Relaxed structures: Al0.3125Ga0.6875As/Ge on GaAs0.625P0.375(110)

Each layer is strained to the substrate's lattice, and an alloy is one quasirandom cell.

Bulk Al0.3125Ga0.6875As, strained in its (110) plane (5 Al, 16 As and 11 Ga atoms), relaxed in r2SCAN+rVV10:
32
Lattice="7.8772 0 0 0 11.14 0 0 0 8.0729" pbc="T T T"
Al 3.94 0.006 1.006
Al 7.876 0.01 1.007
As 1.97 4.168 1.009
As 5.907 4.168 1.009
Ga 3.94 5.58 1.012
Ga 7.876 5.581 1.012
As 1.969 9.737 1.009
As 5.909 9.736 1.011
As 0 1.38 3.027
As 3.938 1.38 3.026
Ga 1.97 2.8 3.03
Ga 5.907 2.797 3.03
As 0.002 6.954 3.029
As 3.937 6.952 3.027
Al 1.971 8.366 3.027
Ga 5.906 8.359 3.028
Al 0 0.016 5.048
Ga 3.941 0.009 5.047
As 1.969 4.17 5.046
As 5.908 4.169 5.047
Ga 3.94 5.581 5.043
Ga 7.875 5.581 5.043
As 1.967 9.738 5.045
As 5.911 9.737 5.044
As 0 1.382 7.065
As 3.937 1.382 7.064
Al 1.968 2.798 7.062
Ga 5.906 2.797 7.062
As 3.939 6.95 7.064
As -0.001 6.951 7.063
Ga 1.971 8.363 7.062
Ga 5.906 8.363 7.063

Bulk Ge, strained in its (110) plane (Ge), relaxed in r2SCAN+rVV10:
{"group": "Imma", "cell": {"a": 3.939, "b": 4.022, "c": 5.57}, "sites": [["Ge", "4e", 0, 0.25, 0.8764]]}

A superlattice of the two layers (10 Al, 32 As, 22 Ga and 64 Ge atoms), relaxed in r2SCAN:
128
Lattice="7.8772 0 0 0 11.14 0 0 0 32.2328" pbc="T T T"
As 1.97 4.126 1.029
As 5.908 4.124 1.03
Ga 3.941 5.553 0.987
Ga 7.875 5.553 0.989
As 1.969 9.683 1.037
As 5.908 9.685 1.042
Al 0.001 11.11 1.015
Al 3.938 11.107 1.016
Ga 1.97 2.718 3.032
Ga 5.907 2.716 3.035
As 0.003 6.867 3.049
As 3.935 6.865 3.047
Al 1.971 8.275 3.041
Ga 5.906 8.267 3.043
As 0 1.302 3.055
As 3.938 1.302 3.055
As 1.969 4.096 5.046
As 5.908 4.097 5.049
As 1.967 9.665 5.047
As 5.91 9.665 5.047
Ga 3.939 5.507 5.062
Ga 7.876 5.508 5.062
Al 0 11.08 5.068
Ga 3.941 11.076 5.068
As 0 1.31 7.078
As 3.936 1.312 7.079
Al 1.968 2.724 7.06
Ga 5.906 2.724 7.064
As -0.001 6.881 7.075
As 3.939 6.88 7.076
Ga 1.97 8.292 7.064
Ga 5.906 8.292 7.066
As 1.97 4.096 9.072
As 5.907 4.097 9.077
Ga -0.001 5.508 9.091
Ga 3.94 5.508 9.091
As 1.969 9.667 9.079
As 5.909 9.667 9.08
Al -0.001 11.077 9.088
Al 3.94 11.073 9.087
As 0 1.307 11.106
As 3.939 1.307 11.104
Ga 1.97 2.724 11.085
Ga 5.907 2.723 11.09
As 0.002 6.881 11.106
As 3.937 6.879 11.104
Al 1.971 8.291 11.088
Ga 5.906 8.284 11.089
As 1.969 4.088 13.094
As 5.908 4.085 13.102
Ga 3.942 5.495 13.113
Ga 7.874 5.495 13.113
As 1.966 9.655 13.1
As 5.912 9.652 13.099
Ga 3.942 11.058 13.115
Al 7.876 11.064 13.115
As 3.943 1.337 15.109
As 7.871 1.333 15.113
Al 1.967 2.751 15.13
As 0 6.912 15.11
As 3.938 6.91 15.111
Ga 5.907 2.773 15.158
Ga 1.971 8.34 15.156
Ga 5.906 8.338 15.156
Ge 1.971 4.19 17.109
Ge 5.907 4.199 17.117
Ge 1.97 9.762 17.117
Ge 5.908 9.761 17.118
Ge 0 0.027 17.183
Ge 3.94 0.028 17.178
Ge 0.004 5.6 17.177
Ge 3.935 5.601 17.179
Ge 0.002 1.474 19.15
Ge 3.937 1.473 19.148
Ge 3.94 7.042 19.148
Ge 7.876 7.042 19.147
Ge 1.97 2.887 19.161
Ge 5.908 2.88 19.161
Ge 1.969 8.45 19.164
Ge 5.908 8.451 19.165
Ge 0.001 0.087 21.16
Ge 3.938 0.087 21.159
Ge 1.969 4.247 21.178
Ge 5.908 4.246 21.175
Ge 0 5.655 21.159
Ge 3.939 5.655 21.159
Ge 1.969 9.817 21.176
Ge 5.908 9.818 21.177
Ge 0 1.463 23.173
Ge 3.938 1.463 23.172
Ge 1.969 2.872 23.188
Ge 5.908 2.872 23.186
Ge 0 7.032 23.173
Ge 3.939 7.032 23.173
Ge 1.969 8.441 23.186
Ge 5.908 8.441 23.187
Ge 0 0.087 25.185
Ge 3.939 0.087 25.185
Ge 1.969 4.248 25.201
Ge 5.908 4.247 25.199
Ge 0 5.657 25.186
Ge 3.939 5.657 25.186
Ge 1.969 9.818 25.198
Ge 5.908 9.818 25.199
Ge 0 1.462 27.195
Ge 3.939 1.462 27.196
Ge 1.969 2.872 27.215
Ge 5.908 2.872 27.214
Ge 0 7.034 27.196
Ge 3.939 7.035 27.196
Ge 1.969 8.443 27.213
Ge 5.908 8.444 27.215
Ge 0 0.104 29.213
Ge 3.939 0.104 29.214
Ge 1.969 4.258 29.226
Ge 5.908 4.259 29.225
Ge 0 5.667 29.209
Ge 3.939 5.667 29.208
Ge 1.969 9.832 29.223
Ge 5.908 9.832 29.225
Ge 1.969 2.814 31.193
Ge 5.908 2.815 31.192
Ge 1.969 8.382 31.19
Ge 5.908 8.384 31.195
Ge 3.94 1.407 31.267
Ge 7.876 1.407 31.265
Ge -0.001 6.977 31.258
Ge 3.939 6.977 31.257
